Relaxed point defects in Sc2SeTe2 (Fddd)

Each is one defect in a periodic cell, named by the atoms that it adds and removes. Nearby atoms may have rearranged, and its site needn't be the most stable one. Unless it was free, the lattice is the bulk crystal's, which may come from another functional.

One interstitial Cu atom (CuSc8Se4Te8), relaxed in r2SCAN+rVV10 with the lattice free:
21
Lattice="-5.499 4.1242 0.0021 0.0001 8.2483 0.0043 0.0001 20.6144 -12.2027" pbc="T T T"
Te -1.56 21.637 -11.263
Te -1.264 25.778 -11.268
Sc -4.149 25.766 -11.212
Se -4.161 19.398 -9.21
Sc -1.365 19.524 -9.212
Cu -3.238 21.644 -9.21
Sc -1.365 23.765 -9.207
Se -4.161 23.891 -9.21
Te -1.561 13.403 -7.161
Sc -4.149 17.522 -7.208
Te -1.264 17.51 -7.152
Te -4.324 15.474 -5.147
Te -4.04 19.572 -5.145
Sc -1.437 15.474 -4.992
Se -1.434 9.112 -3.102
Sc -4.185 9.276 -3.115
Sc -4.185 13.397 -3.102
Se -1.434 13.562 -3.115
Sc -1.437 7.199 -1.225
Te -4.324 7.2 -1.07
Te -4.04 11.35 -1.068
